Relaxed surfaces of AgTa4S8 (P63/mmc)

Miller indices refer to the conventional cell with roughly a = 6.7 Å, c = 13.6 Å. A slab's termination, or an adsorbate's site, needn't be the most stable one. Unless it was free, the lattice is the bulk crystal's, which may come from another functional.

A (0001) slab (4 Ag, 32 S and 16 Ta atoms), relaxed in r2SCAN:
52
Lattice="6.7053 0 0 0 11.6139 0 0 0 28.2303" pbc="T T F"
Ag 0 0.01 7.692
S 3.353 1.943 9.165
S 0 7.736 9.183
S 0 2.007 9.258
S 1.665 4.837 9.268
S 5.04 4.837 9.268
S 3.353 7.743 9.271
S 1.725 10.615 9.263
S 4.98 10.615 9.263
Ta 0 0.01 10.801
Ta 3.353 0.104 10.791
Ta 1.765 2.875 10.786
Ta 4.94 2.875 10.786
Ta 3.353 5.797 10.78
Ta 0 5.881 10.787
Ta 1.61 8.652 10.793
Ta 5.095 8.652 10.793
S 0 1.991 12.293
S 1.643 4.821 12.322
S 5.063 4.821 12.322
S 3.353 7.772 12.324
S 1.715 10.623 12.296
S 4.99 10.623 12.296
S 3.353 1.942 12.402
S 0 7.737 12.397
Ag 0 0.011 14.092
Ag 3.353 5.796 14.138
S 0 3.865 15.828
S 3.353 9.684 15.833
S 1.71 0.986 15.908
S 4.995 0.986 15.908
S 3.353 3.816 15.938
S 1.637 6.798 15.935
S 5.068 6.798 15.935
S 0 9.649 15.906
Ta 0 0.01 17.45
Ta 1.588 2.932 17.444
Ta 5.118 2.932 17.444
Ta 0 5.703 17.439
Ta 3.353 5.797 17.43
Ta 1.742 8.768 17.437
Ta 4.963 8.768 17.437
Ta 3.353 11.54 17.443
S 1.687 0.97 18.962
S 5.018 0.97 18.962
S 3.353 3.799 18.972
S 1.627 6.805 18.967
S 5.078 6.805 18.967
S 0 9.677 18.959
S 3.353 9.684 19.048
S 0 3.864 19.065
Ag 3.353 5.797 20.539

A (0001) slab with F added as an adsorbate (4 Ag, 1 F, 32 S and 16 Ta atoms), relaxed in r2SCAN with the first 27 atoms held:
53
Lattice="6.7053 0 0 0 11.6139 0 0 0 28.2303" pbc="T T F"
Ag 0 0.01 6.442
S 3.353 1.943 7.915
S 0 7.736 7.933
S 0 2.007 8.008
S 1.665 4.837 8.018
S 5.04 4.837 8.018
S 3.353 7.743 8.021
S 1.725 10.615 8.013
S 4.98 10.615 8.013
Ta 3.353 0.104 9.541
Ta 1.765 2.875 9.536
Ta 4.94 2.875 9.536
Ta 3.353 5.797 9.53
Ta 0 5.881 9.537
Ta 1.61 8.652 9.543
Ta 5.095 8.652 9.543
Ta 0 0.01 9.551
S 0 1.991 11.043
S 1.715 10.623 11.046
S 4.99 10.623 11.046
S 1.643 4.821 11.072
S 5.063 4.821 11.072
S 0 7.737 11.147
S 3.353 7.772 11.074
S 3.353 1.942 11.152
Ag 0 0.011 12.842
Ag 3.353 5.796 12.888
S 0 3.878 14.607
S 3.353 9.674 14.608
S 1.707 0.991 14.675
S 4.999 0.991 14.675
S 3.353 3.849 14.72
S 1.658 6.779 14.723
S 5.047 6.779 14.723
S 0 9.646 14.685
Ta 0 0.016 16.226
Ta 1.592 2.939 16.226
Ta 5.113 2.939 16.226
Ta 0 5.706 16.238
Ta 1.746 8.755 16.223
Ta 4.959 8.755 16.223
Ta 3.353 11.542 16.21
Ta 3.353 5.795 16.296
S 1.691 0.966 17.73
S 5.015 0.966 17.73
S 0 9.683 17.728
S 3.353 3.789 17.754
S 0 3.859 17.847
S 1.622 6.816 17.757
S 5.083 6.816 17.757
S 3.353 9.693 17.82
Ag 3.353 5.778 19.331
F 3.353 5.773 21.298

A (0001) slab with F added as an adsorbate (4 Ag, 1 F, 32 S and 16 Ta atoms), relaxed in r2SCAN with the first 27 atoms held:
53
Lattice="6.7053 0 0 0 11.6139 0 0 0 28.2303" pbc="T T F"
Ag 0 0.01 6.442
S 3.353 1.943 7.915
S 0 7.736 7.933
S 0 2.007 8.008
S 1.665 4.837 8.018
S 5.04 4.837 8.018
S 3.353 7.743 8.021
S 1.725 10.615 8.013
S 4.98 10.615 8.013
Ta 3.353 0.104 9.541
Ta 1.765 2.875 9.536
Ta 4.94 2.875 9.536
Ta 3.353 5.797 9.53
Ta 0 5.881 9.537
Ta 1.61 8.652 9.543
Ta 5.095 8.652 9.543
Ta 0 0.01 9.551
S 0 1.991 11.043
S 1.715 10.623 11.046
S 4.99 10.623 11.046
S 1.643 4.821 11.072
S 5.063 4.821 11.072
S 0 7.737 11.147
S 3.353 7.772 11.074
S 3.353 1.942 11.152
Ag 0 0.011 12.842
Ag 3.353 5.796 12.888
S 4.974 1.001 14.602
S 6.674 3.87 14.578
S 3.339 9.634 14.562
S 6.7 9.59 14.604
S 3.348 3.818 14.664
S 1.625 6.777 14.682
S 5.044 6.777 14.694
S 1.686 0.964 14.788
Ta 5.073 2.912 16.186
Ta 1.588 3.033 16.179
Ta 6.694 5.709 16.197
Ta 3.328 5.779 16.19
Ta 1.707 8.739 16.176
Ta 4.97 8.762 16.18
Ta 3.449 11.456 16.161
Ta 6.569 11.509 16.154
S 1.662 0.938 17.466
S 5.014 0.959 17.721
S 3.345 3.784 17.745
S 1.609 6.803 17.729
S 5.058 6.798 17.718
S 6.701 9.652 17.721
S 6.679 3.851 17.81
S 3.336 9.654 17.79
F 1.66 0.935 19.087
Ag 3.342 5.809 19.294
